Relaxed structures from a DFT study of the reaction PH2* → PH* + H* (decomposition of an adsorbed fragment; the group's H moves to a surface Si atom that is two bonds from its site, and its P atom bonds to a surface Ge atom that is two bonds from its site) at the two atoms of one dimer (Si-PH2 and Si-H) on otherwise clean Si(001)-2×1, with one Ge atom in the nearest like top site that isn't bonded to the site

They can include metastable forms and reference structures, such as a clean host or a free molecule. Learned potentials proposed many of the starting structures, and made any amorphous part.

A slab (GeH35PSi111), relaxed in r2SCAN+rVV10 with the first 64 atoms held:
148
Lattice="15.3748 0 0 0 15.3748 0 0 0 25" pbc="T T F"
H 1.922 0.789 6
H 5.766 0.789 6
H 9.609 0.789 6
H 13.453 0.789 6
H 1.922 3.055 6
H 5.766 3.055 6
H 9.609 3.055 6
H 13.453 3.055 6
H 1.922 4.633 6
H 5.766 4.633 6
H 9.609 4.633 6
H 13.453 4.633 6
H 1.922 6.899 6
H 5.766 6.899 6
H 9.609 6.899 6
H 13.453 6.899 6
H 1.922 8.476 6
H 5.766 8.476 6
H 9.609 8.476 6
H 13.453 8.476 6
H 1.922 10.742 6
H 5.766 10.742 6
H 9.609 10.742 6
H 13.453 10.742 6
H 1.922 12.32 6
H 5.766 12.32 6
H 9.609 12.32 6
H 13.453 12.32 6
H 1.922 14.586 6
H 5.766 14.586 6
H 9.609 14.586 6
H 13.453 14.586 6
Si 1.922 1.922 6.968
Si 5.766 1.922 6.968
Si 9.609 1.922 6.968
Si 13.453 1.922 6.968
Si 1.922 5.766 6.968
Si 5.766 5.766 6.968
Si 9.609 5.766 6.968
Si 13.453 5.766 6.968
Si 1.922 9.609 6.968
Si 5.766 9.609 6.968
Si 9.609 9.609 6.968
Si 13.453 9.609 6.968
Si 1.922 13.453 6.968
Si 5.766 13.453 6.968
Si 9.609 13.453 6.968
Si 13.453 13.453 6.968
Si 0 1.922 8.327
Si 3.844 1.922 8.327
Si 7.687 1.922 8.327
Si 11.531 1.922 8.327
Si 0 5.766 8.327
Si 3.844 5.766 8.327
Si 7.687 5.766 8.327
Si 11.531 5.766 8.327
Si 0 9.609 8.327
Si 3.844 9.609 8.327
Si 7.687 9.609 8.327
Si 11.531 9.609 8.327
Si 0 13.453 8.327
Si 3.844 13.453 8.327
Si 7.687 13.453 8.327
Si 11.531 13.453 8.327
Si 3.907 -0.001 9.68
Si 7.676 0.002 9.691
Si 11.592 0.001 9.685
Si 15.358 0 9.686
Si 3.865 3.843 9.686
Si 7.628 3.844 9.686
Si 11.547 3.842 9.684
Si 15.316 3.842 9.678
Si 3.906 7.688 9.68
Si 7.661 7.686 9.681
Si 11.587 7.686 9.68
Si 15.359 7.688 9.684
Si 3.863 11.531 9.685
Si 7.629 11.53 9.687
Si 11.546 11.533 9.685
Si 15.314 11.532 9.68
Si 1.954 -0.001 10.94
Si 1.894 3.843 10.939
Si 9.585 3.847 10.95
Si 1.953 7.688 10.94
Si 9.63 7.682 10.934
Si 1.892 11.531 10.939
Si 9.644 0.01 10.957
Si 9.585 11.528 10.952
Si 5.792 -0.001 11.139
Si 13.479 -0.001 11.144
Si 5.74 3.845 11.145
Si 13.43 3.837 11.131
Si 5.786 7.687 11.141
Si 13.476 7.688 11.133
Si 5.738 11.529 11.143
Si 13.426 11.537 11.134
Si 1.92 1.922 12.266
Si 9.602 1.935 12.293
Si 1.923 5.765 12.266
Si 9.571 5.768 12.263
Si 1.922 9.61 12.267
Si 9.575 9.598 12.258
Si 1.919 13.453 12.267
Si 9.606 13.455 12.278
Si 5.763 1.917 12.547
Si 13.454 1.923 12.55
Si 13.465 5.76 12.529
Si 5.769 9.61 12.55
Si 13.461 9.613 12.535
Si 5.761 13.453 12.55
Si 5.774 5.767 12.552
Si 13.449 13.452 12.555
Si 3.735 1.815 13.801
Si 11.436 1.818 13.822
Si 0.107 2.029 13.802
Si 7.776 2.021 13.818
Si 0.107 5.653 13.8
Si 7.802 5.712 13.797
Si 11.426 5.79 13.753
Si 3.742 5.873 13.798
Si 3.74 9.504 13.799
Si 11.419 9.566 13.758
Si 0.106 9.719 13.801
Si 7.803 9.659 13.789
Si 0.105 13.344 13.804
Si 7.784 13.349 13.81
Si 3.733 13.561 13.803
Si 11.422 13.567 13.817
Si 0.987 -0.001 14.538
Si 8.672 0.001 14.534
Si 2.853 3.846 14.535
Si 0.986 7.686 14.532
Si 2.851 11.53 14.536
Si 10.491 11.559 14.539
Si 10.501 3.81 14.564
Si 8.324 7.686 14.979
Si 10.73 7.676 14.996
Si 8.278 11.507 15.224
Si 3.21 0.001 15.261
Si 10.897 0.003 15.268
Si 0.628 3.842 15.263
Si 3.21 7.688 15.254
Si 0.626 11.53 15.265
Ge 8.221 3.864 15.386
H 11.3 7.677 16.375
H 6.21 7.589 16.729
P 7.58 7.536 17.119
H 7.655 8.94 17.348

A slab (GeH35PSi111), relaxed in r2SCAN+rVV10 with the first 64 atoms held:
148
Lattice="15.3748 0 0 0 15.3748 0 0 0 25" pbc="T T F"
H 1.922 0.789 6
H 5.766 0.789 6
H 9.609 0.789 6
H 13.453 0.789 6
H 1.922 3.055 6
H 5.766 3.055 6
H 9.609 3.055 6
H 13.453 3.055 6
H 1.922 4.633 6
H 5.766 4.633 6
H 9.609 4.633 6
H 13.453 4.633 6
H 1.922 6.899 6
H 5.766 6.899 6
H 9.609 6.899 6
H 13.453 6.899 6
H 1.922 8.476 6
H 5.766 8.476 6
H 9.609 8.476 6
H 13.453 8.476 6
H 1.922 10.742 6
H 5.766 10.742 6
H 9.609 10.742 6
H 13.453 10.742 6
H 1.922 12.32 6
H 5.766 12.32 6
H 9.609 12.32 6
H 13.453 12.32 6
H 1.922 14.586 6
H 5.766 14.586 6
H 9.609 14.586 6
H 13.453 14.586 6
Si 1.922 1.922 6.968
Si 5.766 1.922 6.968
Si 9.609 1.922 6.968
Si 13.453 1.922 6.968
Si 1.922 5.766 6.968
Si 5.766 5.766 6.968
Si 9.609 5.766 6.968
Si 13.453 5.766 6.968
Si 1.922 9.609 6.968
Si 5.766 9.609 6.968
Si 9.609 9.609 6.968
Si 13.453 9.609 6.968
Si 1.922 13.453 6.968
Si 5.766 13.453 6.968
Si 9.609 13.453 6.968
Si 13.453 13.453 6.968
Si 0 1.922 8.327
Si 3.844 1.922 8.327
Si 7.687 1.922 8.327
Si 11.531 1.922 8.327
Si 0 5.766 8.327
Si 3.844 5.766 8.327
Si 7.687 5.766 8.327
Si 11.531 5.766 8.327
Si 0 9.609 8.327
Si 3.844 9.609 8.327
Si 7.687 9.609 8.327
Si 11.531 9.609 8.327
Si 0 13.453 8.327
Si 3.844 13.453 8.327
Si 7.687 13.453 8.327
Si 11.531 13.453 8.327
Si 3.861 -0.001 9.687
Si 7.625 0.001 9.685
Si 11.545 0 9.686
Si 15.311 0 9.68
Si 3.906 3.841 9.681
Si 7.672 3.842 9.687
Si 11.588 3.844 9.687
Si 15.355 3.844 9.685
Si 3.858 7.688 9.684
Si 7.63 7.687 9.679
Si 11.558 7.687 9.678
Si 15.312 7.688 9.681
Si 3.904 11.533 9.679
Si 7.672 11.532 9.686
Si 11.589 11.53 9.685
Si 15.355 11.531 9.685
Si 1.89 0 10.94
Si 9.578 0 10.948
Si 1.952 3.843 10.938
Si 1.89 7.688 10.942
Si 9.591 7.685 10.928
Si 1.951 11.532 10.939
Si 9.633 3.845 10.956
Si 9.635 11.526 10.952
Si 13.425 0 11.139
Si 5.793 3.834 11.138
Si 13.478 3.848 11.143
Si 5.74 7.689 11.132
Si 13.431 7.688 11.142
Si 5.789 11.54 11.134
Si 13.478 11.527 11.143
Si 5.739 15.373 11.146
Si 1.922 1.922 12.266
Si 9.616 1.92 12.284
Si 1.922 5.764 12.267
Si 9.65 5.775 12.26
Si 1.92 9.611 12.267
Si 9.643 9.596 12.257
Si 1.922 13.453 12.267
Si 9.612 13.452 12.275
Si 13.456 1.921 12.546
Si 5.752 5.763 12.532
Si 5.751 9.616 12.533
Si 13.455 13.453 12.545
Si 5.767 1.917 12.561
Si 13.446 5.768 12.552
Si 13.444 9.609 12.554
Si 5.768 13.453 12.559
Si 7.798 5.829 13.739
Si 7.795 9.577 13.748
Si 0.106 1.815 13.8
Si 7.797 1.773 13.813
Si 3.733 2.028 13.806
Si 11.441 2.034 13.816
Si 3.737 5.656 13.803
Si 11.417 5.711 13.804
Si 0.103 5.871 13.798
Si 0.101 9.504 13.8
Si 3.735 9.723 13.803
Si 11.409 9.658 13.799
Si 3.735 13.348 13.807
Si 11.433 13.354 13.805
Si 0.105 13.558 13.801
Si 7.799 13.564 13.816
Si 2.839 0 14.537
Si 10.557 0.007 14.547
Si 0.99 3.845 14.536
Si 2.855 7.689 14.532
Si 0.989 11.529 14.538
Si 8.73 11.56 14.532
Ge 8.715 3.814 14.625
Si 8.46 7.698 15.009
Si 10.865 7.685 14.979
Si 10.941 11.513 15.229
Si 0.616 0 15.263
Si 3.215 3.843 15.265
Si 11.01 3.869 15.275
Si 0.634 7.687 15.252
Si 3.214 11.533 15.268
Si 8.332 15.36 15.276
H 11.356 7.69 16.389
H 6.293 7.807 16.723
P 7.627 7.493 17.108
H 7.922 8.83 17.491

A slab (GeH35PSi111), relaxed in r2SCAN+rVV10 with the first 64 atoms held:
148
Lattice="15.3748 0 0 0 15.3748 0 0 0 25" pbc="T T F"
H 1.922 0.789 6
H 5.766 0.789 6
H 9.609 0.789 6
H 13.453 0.789 6
H 1.922 3.055 6
H 5.766 3.055 6
H 9.609 3.055 6
H 13.453 3.055 6
H 1.922 4.633 6
H 5.766 4.633 6
H 9.609 4.633 6
H 13.453 4.633 6
H 1.922 6.899 6
H 5.766 6.899 6
H 9.609 6.899 6
H 13.453 6.899 6
H 1.922 8.476 6
H 5.766 8.476 6
H 9.609 8.476 6
H 13.453 8.476 6
H 1.922 10.742 6
H 5.766 10.742 6
H 9.609 10.742 6
H 13.453 10.742 6
H 1.922 12.32 6
H 5.766 12.32 6
H 9.609 12.32 6
H 13.453 12.32 6
H 1.922 14.586 6
H 5.766 14.586 6
H 9.609 14.586 6
H 13.453 14.586 6
Si 1.922 1.922 6.968
Si 5.766 1.922 6.968
Si 9.609 1.922 6.968
Si 13.453 1.922 6.968
Si 1.922 5.766 6.968
Si 5.766 5.766 6.968
Si 9.609 5.766 6.968
Si 13.453 5.766 6.968
Si 1.922 9.609 6.968
Si 5.766 9.609 6.968
Si 9.609 9.609 6.968
Si 13.453 9.609 6.968
Si 1.922 13.453 6.968
Si 5.766 13.453 6.968
Si 9.609 13.453 6.968
Si 13.453 13.453 6.968
Si 0 1.922 8.327
Si 3.844 1.922 8.327
Si 7.687 1.922 8.327
Si 11.531 1.922 8.327
Si 0 5.766 8.327
Si 3.844 5.766 8.327
Si 7.687 5.766 8.327
Si 11.531 5.766 8.327
Si 0 9.609 8.327
Si 3.844 9.609 8.327
Si 7.687 9.609 8.327
Si 11.531 9.609 8.327
Si 0 13.453 8.327
Si 3.844 13.453 8.327
Si 7.687 13.453 8.327
Si 11.531 13.453 8.327
Si 3.907 -0.001 9.68
Si 7.676 0.002 9.69
Si 11.592 0.001 9.686
Si 15.357 0 9.687
Si 3.864 3.843 9.685
Si 7.629 3.844 9.686
Si 11.548 3.842 9.684
Si 15.316 3.842 9.678
Si 3.906 7.688 9.68
Si 7.661 7.686 9.681
Si 11.588 7.686 9.68
Si 15.358 7.688 9.684
Si 3.862 11.531 9.685
Si 7.63 11.53 9.687
Si 11.547 11.533 9.685
Si 15.313 11.532 9.68
Si 1.954 0 10.94
Si 1.893 3.844 10.939
Si 1.953 7.688 10.94
Si 9.63 7.683 10.933
Si 1.891 11.531 10.939
Si 9.644 0.01 10.957
Si 9.586 3.848 10.95
Si 9.586 11.529 10.953
Si 5.792 -0.001 11.138
Si 5.74 3.846 11.144
Si 13.429 3.836 11.131
Si 5.786 7.687 11.14
Si 13.476 7.688 11.133
Si 5.738 11.528 11.142
Si 13.426 11.538 11.135
Si 13.479 15.373 11.146
Si 1.922 1.922 12.266
Si 9.601 1.935 12.292
Si 1.923 5.765 12.266
Si 9.57 5.769 12.263
Si 1.921 9.61 12.267
Si 9.576 9.598 12.259
Si 1.92 13.452 12.266
Si 9.604 13.456 12.279
Si 5.763 1.918 12.544
Si 13.465 5.76 12.529
Si 5.769 9.609 12.55
Si 13.461 9.614 12.535
Si 5.761 13.453 12.547
Si 13.453 1.922 12.552
Si 5.773 5.767 12.551
Si 13.448 13.452 12.558
Si 3.738 1.816 13.801
Si 11.433 1.817 13.822
Si 0.107 2.027 13.802
Si 7.775 2.021 13.817
Si 0.107 5.653 13.8
Si 7.801 5.713 13.797
Si 11.426 5.79 13.752
Si 3.741 5.873 13.798
Si 3.739 9.503 13.799
Si 11.42 9.566 13.758
Si 0.105 9.719 13.801
Si 7.803 9.657 13.789
Si 0.105 13.344 13.804
Si 7.782 13.349 13.809
Si 3.735 13.559 13.802
Si 11.42 13.568 13.818
Si 8.663 0.001 14.54
Si 2.855 3.846 14.536
Si 0.985 7.686 14.533
Si 2.851 11.53 14.535
Si 10.49 11.559 14.539
Si 0.996 15.373 14.532
Si 10.498 3.809 14.562
Si 8.325 7.686 14.98
Si 10.731 7.675 14.996
Si 8.277 11.506 15.222
Si 3.217 0.001 15.26
Si 10.89 0.004 15.27
Si 0.628 3.841 15.262
Si 3.209 7.688 15.254
Si 0.627 11.531 15.264
Ge 8.22 3.864 15.386
H 11.3 7.677 16.375
H 6.218 7.634 16.745
P 7.589 7.541 17.123
H 7.704 8.94 17.361

A slab (GeH35PSi111), relaxed in r2SCAN+rVV10 with the first 64 atoms held:
148
Lattice="15.3748 0 0 0 15.3748 0 0 0 25" pbc="T T F"
H 1.922 0.789 6
H 5.766 0.789 6
H 9.609 0.789 6
H 13.453 0.789 6
H 1.922 3.055 6
H 5.766 3.055 6
H 9.609 3.055 6
H 13.453 3.055 6
H 1.922 4.633 6
H 5.766 4.633 6
H 9.609 4.633 6
H 13.453 4.633 6
H 1.922 6.899 6
H 5.766 6.899 6
H 9.609 6.899 6
H 13.453 6.899 6
H 1.922 8.476 6
H 5.766 8.476 6
H 9.609 8.476 6
H 13.453 8.476 6
H 1.922 10.742 6
H 5.766 10.742 6
H 9.609 10.742 6
H 13.453 10.742 6
H 1.922 12.32 6
H 5.766 12.32 6
H 9.609 12.32 6
H 13.453 12.32 6
H 1.922 14.586 6
H 5.766 14.586 6
H 9.609 14.586 6
H 13.453 14.586 6
Si 1.922 1.922 6.968
Si 5.766 1.922 6.968
Si 9.609 1.922 6.968
Si 13.453 1.922 6.968
Si 1.922 5.766 6.968
Si 5.766 5.766 6.968
Si 9.609 5.766 6.968
Si 13.453 5.766 6.968
Si 1.922 9.609 6.968
Si 5.766 9.609 6.968
Si 9.609 9.609 6.968
Si 13.453 9.609 6.968
Si 1.922 13.453 6.968
Si 5.766 13.453 6.968
Si 9.609 13.453 6.968
Si 13.453 13.453 6.968
Si 0 1.922 8.327
Si 3.844 1.922 8.327
Si 7.687 1.922 8.327
Si 11.531 1.922 8.327
Si 0 5.766 8.327
Si 3.844 5.766 8.327
Si 7.687 5.766 8.327
Si 11.531 5.766 8.327
Si 0 9.609 8.327
Si 3.844 9.609 8.327
Si 7.687 9.609 8.327
Si 11.531 9.609 8.327
Si 0 13.453 8.327
Si 3.844 13.453 8.327
Si 7.687 13.453 8.327
Si 11.531 13.453 8.327
Si 3.907 -0.001 9.68
Si 7.677 0.001 9.691
Si 11.592 0.001 9.686
Si 15.357 -0.001 9.687
Si 3.865 3.844 9.685
Si 7.63 3.844 9.686
Si 11.548 3.841 9.685
Si 15.316 3.842 9.679
Si 3.905 7.688 9.68
Si 7.661 7.686 9.681
Si 11.587 7.686 9.68
Si 15.358 7.688 9.685
Si 3.862 11.531 9.684
Si 7.628 11.53 9.686
Si 11.546 11.533 9.685
Si 15.314 11.533 9.681
Si 1.954 -0.001 10.939
Si 1.895 3.844 10.938
Si 1.953 7.688 10.941
Si 9.629 7.678 10.934
Si 1.892 11.531 10.94
Si 9.644 0.009 10.959
Si 9.586 3.844 10.951
Si 9.584 11.526 10.951
Si 5.792 -0.001 11.138
Si 13.48 -0.001 11.144
Si 5.74 3.846 11.144
Si 13.429 3.837 11.131
Si 5.785 7.687 11.14
Si 13.476 7.688 11.133
Si 5.737 11.529 11.14
Si 13.426 11.538 11.135
Si 1.918 1.921 12.265
Si 9.604 1.934 12.297
Si 1.921 5.765 12.267
Si 9.573 5.764 12.265
Si 1.919 9.609 12.269
Si 9.574 9.595 12.257
Si 1.917 13.453 12.268
Si 9.606 13.452 12.279
Si 5.762 1.918 12.545
Si 13.455 1.922 12.55
Si 13.465 5.76 12.529
Si 5.768 9.611 12.548
Si 13.46 9.614 12.535
Si 5.76 13.452 12.546
Si 5.774 5.767 12.551
Si 13.449 13.453 12.556
Si 3.734 1.814 13.797
Si 11.437 1.822 13.825
Si 0.107 2.027 13.803
Si 7.773 2.024 13.818
Si 0.106 5.654 13.801
Si 7.802 5.71 13.797
Si 11.428 5.793 13.755
Si 3.742 5.874 13.797
Si 3.74 9.505 13.799
Si 11.418 9.568 13.757
Si 0.103 9.72 13.803
Si 7.802 9.659 13.788
Si 0.104 13.346 13.807
Si 7.781 13.348 13.807
Si 3.734 13.562 13.802
Si 11.422 13.57 13.819
Si 0.993 -0.001 14.539
Si 8.665 0.003 14.529
Si 2.852 3.847 14.532
Si 0.982 7.688 14.532
Si 2.851 11.532 14.536
Si 10.491 11.563 14.537
Si 10.505 3.814 14.569
Si 8.321 7.686 14.979
Si 10.729 7.679 14.997
Si 8.277 11.508 15.222
Si 3.218 0.002 15.262
Si 10.89 0.008 15.267
Si 0.628 3.842 15.264
Si 3.208 7.689 15.253
Si 0.625 11.532 15.267
Ge 8.225 3.865 15.389
H 11.299 7.679 16.375
H 6.198 7.495 16.704
P 7.563 7.531 17.113
H 7.549 8.939 17.32

A slab (GeH35PSi111), relaxed in r2SCAN+rVV10 with the first 64 atoms held:
148
Lattice="15.3748 0 0 0 15.3748 0 0 0 25" pbc="T T F"
H 1.922 0.789 6
H 5.766 0.789 6
H 9.609 0.789 6
H 13.453 0.789 6
H 1.922 3.055 6
H 5.766 3.055 6
H 9.609 3.055 6
H 13.453 3.055 6
H 1.922 4.633 6
H 5.766 4.633 6
H 9.609 4.633 6
H 13.453 4.633 6
H 1.922 6.899 6
H 5.766 6.899 6
H 9.609 6.899 6
H 13.453 6.899 6
H 1.922 8.476 6
H 5.766 8.476 6
H 9.609 8.476 6
H 13.453 8.476 6
H 1.922 10.742 6
H 5.766 10.742 6
H 9.609 10.742 6
H 13.453 10.742 6
H 1.922 12.32 6
H 5.766 12.32 6
H 9.609 12.32 6
H 13.453 12.32 6
H 1.922 14.586 6
H 5.766 14.586 6
H 9.609 14.586 6
H 13.453 14.586 6
Si 1.922 1.922 6.968
Si 5.766 1.922 6.968
Si 9.609 1.922 6.968
Si 13.453 1.922 6.968
Si 1.922 5.766 6.968
Si 5.766 5.766 6.968
Si 9.609 5.766 6.968
Si 13.453 5.766 6.968
Si 1.922 9.609 6.968
Si 5.766 9.609 6.968
Si 9.609 9.609 6.968
Si 13.453 9.609 6.968
Si 1.922 13.453 6.968
Si 5.766 13.453 6.968
Si 9.609 13.453 6.968
Si 13.453 13.453 6.968
Si 0 1.922 8.327
Si 3.844 1.922 8.327
Si 7.687 1.922 8.327
Si 11.531 1.922 8.327
Si 0 5.766 8.327
Si 3.844 5.766 8.327
Si 7.687 5.766 8.327
Si 11.531 5.766 8.327
Si 0 9.609 8.327
Si 3.844 9.609 8.327
Si 7.687 9.609 8.327
Si 11.531 9.609 8.327
Si 0 13.453 8.327
Si 3.844 13.453 8.327
Si 7.687 13.453 8.327
Si 11.531 13.453 8.327
Si 3.895 0.003 9.685
Si 7.652 0.005 9.691
Si 11.543 0.009 9.714
Si 15.335 -0.001 9.694
Si 3.871 3.834 9.68
Si 7.647 3.838 9.681
Si 11.59 3.829 9.656
Si 15.336 3.841 9.671
Si 3.886 7.695 9.662
Si 7.656 7.69 9.666
Si 11.6 7.705 9.668
Si 15.352 7.692 9.687
Si 3.875 11.528 9.701
Si 7.648 11.528 9.705
Si 11.541 11.521 9.701
Si 15.313 11.529 9.681
Si 1.937 -0.001 10.94
Si 1.907 3.843 10.94
Si 9.637 3.803 10.895
Si 1.947 7.69 10.939
Si 9.632 7.731 10.891
Si 1.892 11.531 10.942
Si 9.577 0.032 11.009
Si 9.59 11.502 11.007
Si 5.749 3.815 11.129
Si 13.459 3.841 11.115
Si 5.763 7.705 11.096
Si 13.475 7.704 11.143
Si 13.43 11.524 11.144
Si 5.777 0.007 11.151
Si 5.764 11.524 11.172
Si 13.445 15.372 11.157
Si 9.74 5.768 12.078
Si 1.915 1.922 12.266
Si 1.948 5.767 12.264
Si 1.909 9.609 12.27
Si 9.582 9.56 12.348
Si 1.911 13.453 12.27
Si 9.586 13.454 12.3
Si 9.545 1.976 12.352
Si 5.739 5.773 12.449
Si 13.454 1.936 12.544
Si 13.5 5.762 12.51
Si 5.773 1.92 12.592
Si 5.761 9.58 12.571
Si 13.425 9.614 12.576
Si 13.436 13.441 12.562
Si 5.758 13.463 12.565
Si 7.878 5.778 13.397
Si 11.455 5.773 13.687
Si 3.727 1.807 13.802
Si 0.103 2.039 13.804
Si 11.426 1.995 13.803
Si 0.13 5.66 13.788
Si 3.767 5.874 13.8
Si 3.725 9.494 13.802
Si 11.385 9.634 13.844
Si 0.094 9.718 13.809
Si 0.095 13.342 13.807
Si 11.408 13.348 13.825
Si 7.776 13.545 13.833
Si 3.725 13.565 13.806
Si 7.766 1.928 13.936
Si 7.744 9.456 13.919
Si 0.972 0.001 14.537
Si 2.867 3.846 14.529
Si 0.995 7.692 14.536
Si 2.854 11.529 14.539
Si 8.661 11.509 14.591
Si 10.508 15.37 14.567
Si 10.806 3.933 14.986
Ge 8.366 4.099 14.995
Si 8.435 7.388 14.969
Si 10.827 7.634 14.973
Si 8.301 0.013 15.245
Si 10.88 11.506 15.226
Si 3.193 0.001 15.266
Si 0.643 3.854 15.258
Si 3.222 7.682 15.264
Si 0.632 11.53 15.263
H 6.433 5.877 16.252
H 11.371 3.974 16.365
H 11.351 7.541 16.368
P 7.801 5.857 16.668

A slab (GeH35PSi111), relaxed in r2SCAN+rVV10 with the first 64 atoms held:
148
Lattice="15.3748 0 0 0 15.3748 0 0 0 25" pbc="T T F"
H 1.922 0.789 6
H 5.766 0.789 6
H 9.609 0.789 6
H 13.453 0.789 6
H 1.922 3.055 6
H 5.766 3.055 6
H 9.609 3.055 6
H 13.453 3.055 6
H 1.922 4.633 6
H 5.766 4.633 6
H 9.609 4.633 6
H 13.453 4.633 6
H 1.922 6.899 6
H 5.766 6.899 6
H 9.609 6.899 6
H 13.453 6.899 6
H 1.922 8.476 6
H 5.766 8.476 6
H 9.609 8.476 6
H 13.453 8.476 6
H 1.922 10.742 6
H 5.766 10.742 6
H 9.609 10.742 6
H 13.453 10.742 6
H 1.922 12.32 6
H 5.766 12.32 6
H 9.609 12.32 6
H 13.453 12.32 6
H 1.922 14.586 6
H 5.766 14.586 6
H 9.609 14.586 6
H 13.453 14.586 6
Si 1.922 1.922 6.968
Si 5.766 1.922 6.968
Si 9.609 1.922 6.968
Si 13.453 1.922 6.968
Si 1.922 5.766 6.968
Si 5.766 5.766 6.968
Si 9.609 5.766 6.968
Si 13.453 5.766 6.968
Si 1.922 9.609 6.968
Si 5.766 9.609 6.968
Si 9.609 9.609 6.968
Si 13.453 9.609 6.968
Si 1.922 13.453 6.968
Si 5.766 13.453 6.968
Si 9.609 13.453 6.968
Si 13.453 13.453 6.968
Si 0 1.922 8.327
Si 3.844 1.922 8.327
Si 7.687 1.922 8.327
Si 11.531 1.922 8.327
Si 0 5.766 8.327
Si 3.844 5.766 8.327
Si 7.687 5.766 8.327
Si 11.531 5.766 8.327
Si 0 9.609 8.327
Si 3.844 9.609 8.327
Si 7.687 9.609 8.327
Si 11.531 9.609 8.327
Si 0 13.453 8.327
Si 3.844 13.453 8.327
Si 7.687 13.453 8.327
Si 11.531 13.453 8.327
Si 15.347 0.001 9.689
Si 3.868 3.848 9.701
Si 7.629 3.848 9.701
Si 11.519 3.849 9.712
Si 15.303 3.845 9.684
Si 3.892 7.678 9.663
Si 7.66 7.682 9.67
Si 11.605 7.671 9.664
Si 15.364 7.684 9.678
Si 3.857 11.539 9.669
Si 7.63 11.537 9.67
Si 11.583 11.549 9.655
Si 15.33 11.538 9.67
Si 3.909 15.373 9.686
Si 7.683 15.363 9.715
Si 11.56 15.363 9.718
Si 1.947 0.01 10.937
Si 1.884 3.845 10.94
Si 9.642 7.592 10.891
Si 1.953 7.683 10.939
Si 1.901 11.534 10.938
Si 9.617 11.564 10.879
Si 9.555 3.858 11.015
Si 13.417 3.851 11.146
Si 5.766 7.65 11.103
Si 13.488 7.671 11.121
Si 5.73 11.553 11.11
Si 13.451 11.553 11.116
Si 9.622 15.348 11.053
Si 5.794 0.008 11.157
Si 13.466 0.02 11.154
Si 5.749 3.859 11.173
Si 9.699 9.584 12.026
Si 1.911 1.926 12.274
Si 9.587 1.925 12.347
Si 1.911 5.765 12.272
Si 1.942 9.61 12.26
Si 1.917 13.459 12.256
Si 9.541 5.791 12.372
Si 5.711 9.599 12.428
Si 9.563 13.349 12.394
Si 13.522 9.619 12.476
Si 13.474 13.461 12.549
Si 5.771 1.926 12.572
Si 13.425 1.939 12.573
Si 5.794 5.789 12.598
Si 13.428 5.775 12.559
Si 5.742 13.448 12.563
Si 7.848 9.591 13.369
Si 11.463 9.589 13.609
Si 3.73 1.822 13.803
Si 0.09 2.04 13.808
Si 11.394 1.977 13.832
Si 0.089 5.658 13.804
Si 11.392 5.784 13.81
Si 3.735 5.877 13.795
Si 3.757 9.499 13.8
Si 0.129 9.716 13.788
Si 0.12 13.351 13.803
Si 3.716 13.572 13.802
Si 7.763 2.076 13.877
Si 7.701 13.334 13.933
Si 11.486 13.585 13.881
Si 7.773 5.791 13.964
Si 0.984 0.016 14.54
Si 2.848 3.853 14.541
Si 0.992 7.68 14.531
Si 2.859 11.528 14.524
Si 10.664 11.544 14.549
Si 8.607 0.028 14.581
Si 10.778 7.773 14.939
Si 8.387 7.959 14.923
Si 8.343 11.235 14.937
Si 10.85 0.073 15.135
Si 10.757 3.894 15.07
Si 3.207 0.01 15.268
Si 0.623 3.85 15.267
Si 3.218 7.687 15.259
Si 0.636 11.527 15.255
Ge 8.271 3.896 15.47
H 11.326 7.894 16.323
H 6.51 9.628 16.303
H 11.469 3.892 16.384
P 7.904 9.6 16.619
